Relaxed surfaces of Zn4Be3Si3O12 (P-43n)

Miller indices refer to the conventional cell with roughly a = 7.9 Å. A slab's termination, or an adsorbate's site, needn't be the most stable one. Unless it was free, the lattice is the bulk crystal's, which may come from another functional.

A (211) slab (24 Be, 96 O, 24 Si and 32 Zn atoms), relaxed in r2SCAN with the first 68 atoms held:
176
Lattice="11.0966 0 0 0 13.5905 0 0 0 27.6025" pbc="T T F"
O 4.105 5.02 11.178
O 6.99 5.017 11.177
O 4.106 11.813 11.177
O 6.992 11.815 11.178
O 2.91 0.49 11.841
O 8.188 0.487 11.84
O 2.909 7.282 11.84
O 8.186 7.285 11.841
Zn 0 4.167 11.854
Be 2.774 5.663 11.854
Si 8.322 5.663 11.854
Zn 0 10.963 11.854
Si 2.774 12.458 11.854
Be 8.322 12.458 11.854
O 5.547 0.579 12.01
O 5.55 7.374 12.01
O 4.082 2.752 12.546
O 7.015 2.755 12.544
O 4.082 9.55 12.544
O 7.015 9.548 12.546
Be 4.161 1.133 12.655
Si 6.935 1.133 12.655
Si 4.161 7.928 12.655
Be 6.935 7.928 12.655
O 2.64 5.109 13.377
O 8.458 5.109 13.379
O 2.638 11.905 13.379
O 8.457 11.905 13.377
O 11.095 5.239 13.52
O 0.001 12.035 13.52
Zn 0 1.631 13.648
Zn 0 8.426 13.648
O 4.106 0.709 14.223
O 6.992 0.709 14.226
Zn 3.995 3.896 14.161
Zn 7.101 3.896 14.161
O 4.105 7.504 14.226
O 6.99 7.504 14.223
Zn 3.995 10.691 14.161
Zn 7.101 10.691 14.161
Si 1.387 5.663 14.257
Be 9.71 5.663 14.257
Be 1.387 12.458 14.257
Si 9.71 12.458 14.257
O 1.442 0.487 14.38
O 9.653 0.49 14.381
O 1.443 7.285 14.381
O 9.655 7.282 14.38
O 2.638 2.755 15.044
O 8.457 2.752 15.043
O 2.64 9.548 15.043
O 8.458 9.55 15.044
Si 2.774 1.133 15.058
Be 8.322 1.133 15.058
Zn 5.548 6.432 15.058
Be 2.774 7.928 15.058
Si 8.322 7.928 15.058
Zn 5.548 13.228 15.058
O 0.001 2.844 15.214
O 11.095 9.639 15.214
O 1.467 5.017 15.749
O 9.63 5.02 15.747
O 1.467 11.815 15.747
O 9.63 11.813 15.749
Be 1.387 3.398 15.858
Si 9.71 3.398 15.858
Si 1.387 10.193 15.858
Be 9.71 10.193 15.858
O 2.972 0.515 7.012
O 8.125 7.31 7.012
O 0.152 0.798 7.079
O 10.945 7.594 7.079
Si 1.624 1.026 7.684
Zn 0.036 3.61 7.699
Si 9.472 7.821 7.684
Zn 11.061 10.405 7.699
O 9.513 2.648 7.824
O 1.688 2.695 7.838
O 1.583 9.443 7.824
O 9.409 9.49 7.838
Be 10.07 1.19 7.935
O 6.867 2.592 7.889
Be 1.027 7.985 7.935
O 4.229 9.388 7.889
Zn 7.073 6.463 8.331
Zn 4.024 13.258 8.331
Si 8.145 3.257 8.567
O 8.33 4.89 8.563
O 2.543 5.017 8.592
Si 2.952 10.052 8.567
O 2.767 11.686 8.563
O 8.554 11.812 8.592
Be 2.591 3.527 8.768
O 11.031 5.101 8.836
Be 8.506 10.322 8.768
O 0.065 11.896 8.836
Zn 5.763 1.488 8.922
Zn 5.333 8.283 8.922
O 1.634 0.418 9.249
O 9.463 7.213 9.249
O 9.727 0.513 9.299
O 1.37 7.308 9.299
Be 9.592 5.586 9.401
Si 1.36 5.682 9.431
Be 1.505 12.382 9.401
Si 9.737 12.478 9.431
O 2.973 2.84 10.112
O 8.123 9.635 10.112
O 8.209 2.828 10.164
O 2.887 9.623 10.164
O 5.569 2.975 10.312
O 5.527 9.77 10.312
Zn 5.577 6.175 10.433
Zn 5.52 12.97 10.433
Zn 1.619 1.554 10.848
Zn 9.478 8.349 10.848
Zn 9.53 1.642 10.969
Be 6.957 3.4 11.044
O 9.634 5.233 10.998
O 1.428 5.269 11.013
Zn 1.566 8.437 10.969
Be 4.14 10.196 11.044
O 1.463 12.028 10.998
O 9.668 12.064 11.013
Si 4.2 3.406 11.054
Si 6.896 10.201 11.054
O 2.937 0.552 16.556
O 8.209 0.591 16.582
O 8.159 7.348 16.556
O 2.888 7.387 16.582
O 5.604 0.8 16.712
O 5.493 7.595 16.712
Zn 9.553 6.197 17.343
Zn 1.543 12.992 17.343
Be 4.183 1.146 17.41
O 9.679 2.979 17.448
Zn 5.521 3.832 17.353
Zn 1.553 6.148 17.366
Be 6.913 7.941 17.41
O 1.417 9.774 17.448
Zn 5.575 10.628 17.353
Zn 9.544 12.944 17.366
Si 6.982 1.097 17.536
O 1.361 2.954 17.456
Si 4.115 7.892 17.536
O 9.736 9.749 17.456
Zn 0.04 1.497 17.657
O 3.986 2.76 17.655
Zn 11.056 8.293 17.657
O 7.11 9.556 17.655
O 7.069 2.733 17.762
O 4.028 9.528 17.762
Be 8.353 3.519 18.066
Be 2.743 10.314 18.066
Si 2.633 3.276 18.447
Si 8.463 10.071 18.447
O 2.8 4.92 18.525
O 8.223 4.983 18.484
O 8.296 11.715 18.525
O 2.873 11.778 18.484
O 4.125 0.479 18.787
O 6.972 7.274 18.787
O 7.123 0.383 18.952
O 5.561 5.02 18.961
Be 4.103 5.687 18.98
O 3.974 7.178 18.952
O 5.535 11.815 18.961
Be 6.993 12.483 18.98
Si 7.011 5.761 19.335
Si 4.086 12.557 19.335
O 2.428 2.61 19.897
O 8.668 9.405 19.897
Zn 3.158 1.038 20.46
Zn 7.939 7.833 20.46
O 7.448 6.052 20.866
O 3.649 12.848 20.866

A (110) slab (12 Be, 48 O, 12 Si and 16 Zn atoms), relaxed in r2SCAN:
88
Lattice="7.8465 0 0 0 11.0966 0 0 0 25.0394" pbc="T T F"
O 1.055 1.348 6.942
O 4.978 4.2 6.942
Zn 2.849 1.252 7.482
Zn 6.772 4.296 7.482
Si 0.107 1.373 8.23
Si 4.03 4.175 8.23
O 7.011 0.026 8.278
O 3.088 5.523 8.278
O 2.81 8.121 8.331
O 6.733 8.524 8.331
O 6.869 2.588 8.397
O 2.946 2.96 8.397
Be 3.686 6.917 8.536
Be 7.61 9.728 8.536
Zn 5.054 0.056 8.606
Zn 1.131 5.493 8.606
O 4.911 6.952 9.502
O 0.987 9.693 9.502
O 1.085 1.449 9.568
O 5.008 4.099 9.568
Si 1.908 8.344 9.628
Si 5.832 8.301 9.628
Be 2.011 2.795 9.757
Be 5.934 2.754 9.757
O 0.981 7.01 9.835
O 4.904 9.635 9.835
O 5.023 1.447 9.976
O 1.1 4.101 9.976
Zn 1.107 0.024 10.929
Zn 5.031 5.524 10.929
O 3.075 0.019 11.048
O 6.998 5.529 11.048
O 6.728 8.146 11
O 2.804 8.498 11
O 2.909 2.648 11.1
O 6.832 2.9 11.1
Be 7.804 6.939 11.072
Be 3.88 9.705 11.072
Si 3.935 1.393 11.186
Si 0.012 4.155 11.186
O 0.82 7.025 12.449
Zn 2.792 7.148 12.448
Zn 6.715 9.497 12.448
O 4.743 9.619 12.449
O 4.743 1.477 12.59
Zn 6.715 1.599 12.592
Zn 2.792 3.949 12.592
O 0.82 4.071 12.59
Si 0.012 6.941 13.854
O 6.832 8.196 13.94
O 2.909 8.449 13.94
Si 3.935 9.704 13.854
Be 3.88 1.391 13.968
O 2.804 2.598 14.04
O 6.728 2.95 14.04
Be 7.804 4.157 13.968
O 6.998 5.567 13.991
O 3.075 11.078 13.991
Zn 5.031 5.572 14.111
Zn 1.107 11.072 14.111
O 1.1 6.996 15.063
O 5.023 9.649 15.063
O 4.904 1.462 15.205
O 0.981 4.086 15.205
Be 2.011 8.302 15.283
Be 5.934 8.343 15.283
Si 1.908 2.752 15.411
Si 5.832 2.796 15.411
O 0.987 1.403 15.538
O 4.911 4.145 15.538
O 5.008 6.998 15.472
O 1.085 9.647 15.472
Zn 1.131 5.604 16.434
Zn 5.054 11.041 16.434
Be 7.61 1.368 16.503
Be 3.686 4.18 16.503
O 2.946 8.136 16.642
O 6.869 8.509 16.642
O 6.733 2.573 16.708
O 2.81 2.976 16.708
O 3.088 5.574 16.762
Si 4.03 6.921 16.809
Si 0.107 9.724 16.809
O 7.011 11.071 16.762
Zn 6.772 6.8 17.557
Zn 2.849 9.845 17.557
O 4.978 6.896 18.097
O 1.055 9.748 18.097

A (111) slab (18 Be, 72 O, 18 Si and 24 Zn atoms), relaxed in r2SCAN with the first 60 atoms held:
132
Lattice="11.0966 0 0 5.5483 9.6099 0 0 0 28.3828" pbc="T T F"
Zn 11.097 1.793 11.229
Zn 7.101 8.713 11.229
Zn 15.092 8.713 11.229
Zn 11.097 6.407 11.5
O 4.082 0.69 12.352
O 7.015 0.691 12.35
O 2.64 3.189 12.35
O 8.458 3.19 12.352
O 11.095 3.359 12.442
O 4.105 5.73 12.352
O 6.99 5.729 12.35
O 8.458 7.931 12.442
O 13.736 7.929 12.442
O 9.655 5.572 12.572
O 12.54 5.575 12.572
O 11.095 8.072 12.572
Be 9.71 4.004 12.996
Si 12.484 4.004 12.996
Si 8.322 6.407 12.996
Be 13.871 6.407 12.996
Be 9.71 8.809 12.996
Si 12.484 8.809 12.996
Zn 3.995 2.307 13.494
Zn 7.101 2.307 13.494
Zn 5.548 4.997 13.494
Zn 0 0 13.765
O 9.63 3.895 14.615
O 12.563 3.893 14.618
O 8.186 6.393 14.618
O 14.005 6.392 14.615
O 9.655 8.933 14.615
O 12.54 8.934 14.618
O 2.638 1.525 14.707
O 8.457 1.522 14.707
O 5.55 6.563 14.707
O 11.098 1.666 14.837
O 6.99 8.776 14.837
O 15.201 8.778 14.837
Si 2.774 0 15.261
Be 8.322 0 15.261
Be 1.387 2.402 15.261
Si 9.71 2.402 15.261
Si 4.161 7.207 15.261
Be 6.935 7.207 15.261
Zn 9.543 5.51 15.759
Zn 12.65 5.51 15.759
Zn 11.097 8.2 15.759
Zn 5.548 3.203 16.03
O 9.653 2.527 16.883
O 12.539 2.526 16.88
O 7.015 7.098 16.88
O 15.178 7.096 16.883
O 8.458 9.596 16.883
O 13.736 9.596 16.88
O 5.547 0.156 16.972
O 2.91 4.728 16.972
O 8.188 4.726 16.972
O 4.106 2.369 17.102
O 6.992 2.372 17.102
O 5.547 4.869 17.102
Zn 0 0 7.449
O 8.392 1.241 7.857
O 2.427 1.721 7.857
O 10.947 1.823 7.925
O 5.826 6.647 7.857
O 15.141 8.569 7.925
O 7.202 8.828 7.925
O 12.114 4.183 7.983
O 8.662 6.637 7.983
O 12.513 8.4 7.983
Si 12.327 2.646 8.398
Si 7.225 7.221 8.398
Si 13.738 9.352 8.398
Be 2.501 0.369 8.529
Be 9.526 1.981 8.529
Be 4.618 7.259 8.529
Zn 12.318 5.365 9.386
Zn 9.584 5.869 9.386
Zn 11.388 7.985 9.386
Zn 5.548 3.203 9.719
O 2.919 0.009 9.999
O 9.629 2.524 9.999
O 4.096 7.077 9.999
O 12.456 2.592 10.058
O 7.114 7.137 10.058
O 13.72 9.491 10.058
O 5.54 0.15 10.15
O 2.908 4.737 10.15
O 8.197 4.722 10.15
O 4.02 2.334 10.301
O 7.065 2.314 10.301
O 5.56 4.962 10.301
Be 6.983 0.748 10.742
Si 4.151 0.771 10.744
Be 2.705 3.189 10.742
Si 8.354 3.209 10.744
Si 4.14 5.63 10.744
Be 6.957 5.673 10.742
Be 4.171 0.788 17.521
Be 8.329 3.218 17.521
Be 4.145 5.604 17.521
Si 6.94 0.798 17.573
Si 2.769 3.2 17.573
Si 6.935 5.611 17.573
Zn 11.086 1.66 17.999
Zn 6.991 8.789 17.999
Zn 15.213 8.771 17.999
O 4.121 0.707 19.056
O 8.424 3.216 19.056
O 4.1 5.687 19.056
O 7.095 0.611 19.175
O 2.53 3.16 19.175
O 7.02 5.839 19.175
O 10.989 3.346 19.746
O 13.801 7.843 19.746
O 8.5 8.03 19.746
Be 12.435 3.925 19.772
Be 8.278 6.488 19.772
Be 12.576 8.807 19.772
O 9.468 5.499 20.113
O 12.697 5.45 20.113
O 11.125 8.271 20.113
Si 9.454 3.799 20.171
Si 14.176 6.288 20.171
Zn 11.097 6.407 20.197
Si 9.66 9.133 20.171
Zn 4.58 2.052 20.519
Zn 7.03 2.941 20.519
Zn 5.035 4.618 20.519
O 4.094 0.436 21.488
O 8.672 3.327 21.488
O 3.879 5.846 21.488

A (221) slab (24 Be, 96 O, 24 Si and 32 Zn atoms), relaxed in r2SCAN with the first 80 atoms held:
176
Lattice="11.0966 0 0 5.5483 16.6449 0 0 0 27.0201" pbc="T T F"
Si 2.774 6.473 11.266
Be 8.322 6.473 11.266
O 2.91 3.203 11.523
O 8.188 3.201 11.521
O 5.547 3.39 11.563
O 8.457 11.486 11.627
O 13.735 11.488 11.627
Zn 9.543 15.609 11.554
Zn 12.65 15.609 11.554
O 11.098 11.66 11.713
Be 4.161 4.161 11.92
Si 6.935 4.161 11.92
Si 9.71 12.484 11.92
Be 12.484 12.484 11.92
Zn 11.097 5.252 12.13
O 4.106 9.345 12.138
O 6.992 9.346 12.14
O 1.467 0.798 12.201
O 9.63 0.797 12.204
O 9.653 9.256 12.393
O 12.539 9.254 12.394
Zn 5.548 13.464 12.443
Be 8.322 10.172 12.574
Si 13.871 10.172 12.574
O 2.638 6.902 12.831
O 8.457 6.9 12.829
Zn 1.553 2.663 12.862
Zn 9.543 2.663 12.862
O 11.098 7.089 12.871
O 8.188 15.185 12.935
O 14.007 15.187 12.935
O 5.547 15.358 13.021
Si 9.71 7.86 13.228
Be 12.484 7.86 13.228
Si 6.935 16.183 13.228
Be 15.258 16.183 13.228
Zn 5.548 8.951 13.438
O 9.653 13.045 13.447
O 12.539 13.043 13.445
O 4.082 4.497 13.509
O 7.015 4.496 13.511
O 6.992 12.955 13.701
O 15.203 12.953 13.702
Zn 5.548 0.518 13.751
Be 8.322 13.871 13.882
Si 13.871 13.871 13.882
O 8.188 10.599 14.137
O 14.007 10.6 14.139
O 2.909 2.239 14.243
O 8.186 2.241 14.242
Zn 3.995 6.362 14.17
Zn 7.101 6.362 14.17
O 5.547 10.788 14.179
O 5.55 2.412 14.329
Si 4.161 3.237 14.536
Be 6.935 3.237 14.536
Be 4.161 11.559 14.536
Si 6.935 11.559 14.536
Zn 11.097 12.65 14.745
O 1.443 0.099 14.755
O 9.655 0.097 14.753
O 9.63 8.195 14.819
O 12.563 8.196 14.816
O 4.105 0.009 15.009
O 6.99 0.007 15.009
Zn 11.097 4.217 15.059
Be 2.774 0.925 15.19
Si 8.322 0.925 15.19
O 8.457 14.298 15.444
O 13.735 14.299 15.446
Zn 9.543 10.061 15.478
Zn 12.65 10.061 15.478
O 11.098 14.487 15.487
O 2.64 5.938 15.551
O 8.458 5.94 15.55
O 11.095 6.111 15.637
Be 9.71 6.935 15.844
Si 12.484 6.935 15.844
Si 9.71 15.258 15.844
Be 12.484 15.258 15.844
O 6.716 3.02 7.01
O 8.008 0.574 7.597
O 5.438 0.755 7.624
O 2.888 0.123 7.73
Zn 11.102 15.515 7.681
Si 6.844 1.663 7.828
Zn 6.756 4.519 8.141
Be 4.01 1.048 8.159
O 9.686 6.655 8.324
O 9.623 14.599 8.436
O 12.735 14.852 8.377
O 6.986 14.453 8.494
Be 13.594 16.117 8.619
Si 8.215 15.476 8.656
O 11.126 4.519 8.881
O 11.391 12.708 8.877
Zn 11.119 2.652 8.983
O 2.551 4.029 8.979
O 8.557 4.174 8.961
O 14.235 12.791 9.016
Si 9.705 5.323 9.189
Si 12.775 13.426 9.253
Be 12.521 4.919 9.433
Zn 9.858 8.174 9.442
Be 10.186 13.483 9.358
O 4.07 1.889 9.479
O 6.968 2.07 9.45
O 6.795 10.222 9.66
O 1.476 1.803 9.815
O 9.631 1.876 9.803
Si 2.792 2.786 9.947
Be 8.322 2.858 9.928
Zn 5.57 6.071 9.877
Zn 5.832 14.391 9.928
O 14 16.2 10.137
O 8.17 16.044 10.226
O 5.528 16.303 10.248
O 2.948 7.751 10.32
O 8.112 7.837 10.293
O 5.526 8.013 10.325
Be 1.42 0.415 10.618
Si 9.709 0.47 10.617
Si 6.894 8.882 10.562
Zn 15.113 12.38 10.587
Zn 6.786 11.762 10.67
Zn 5.59 1.623 10.754
O 12.534 5.634 10.803
O 9.678 5.694 10.799
Be 4.155 8.486 10.821
O 9.658 13.695 10.827
O 12.652 13.769 10.881
O 4.098 5.531 11.092
O 7.016 5.557 11.107
Zn 11.083 9.735 11.148
O 4.153 3.818 16.033
O 4.118 11.871 16.017
O 6.98 3.791 16.06
O 6.991 11.951 16.13
Zn 5.542 16.387 16.082
Zn 6.683 14.038 16.266
O 1.47 3.717 16.358
O 9.627 3.739 16.442
Be 2.873 4.654 16.514
Si 8.258 4.675 16.587
O 8.527 1.304 16.733
O 2.589 1.318 16.753
Zn 15.303 13.716 16.819
Be 9.715 2.242 16.892
O 11.109 1.557 16.994
Zn 5.598 2.903 17.123
Be 6.892 10.735 17.102
O 8.141 9.826 17.156
Si 1.441 2.351 17.284
O 9.603 7.578 17.267
O 14.005 9.947 17.342
O 12.603 7.676 17.363
O 9.758 15.667 17.395
Si 4.05 11.156 17.466
Zn 4.361 0.893 17.612
O 5.512 10.316 17.744
Be 13.881 8.496 17.807
O 3.181 5.2 17.944
O 7.974 5.17 18.077
Si 8.653 8.589 18.12
Zn 11.118 8.21 18.369
O 14.974 12.462 18.369
Zn 5.559 8.519 18.486
Be 7.003 6.171 18.63
O 7.3 7.79 18.628
O 3.818 7.76 18.664
O 1.61 2.694 18.848
O 5.564 5.951 19.012
Si 3.971 6.091 19.043
O 9.72 9.045 19.257
Zn 2.356 4.174 19.552
O 3.196 5.614 20.383
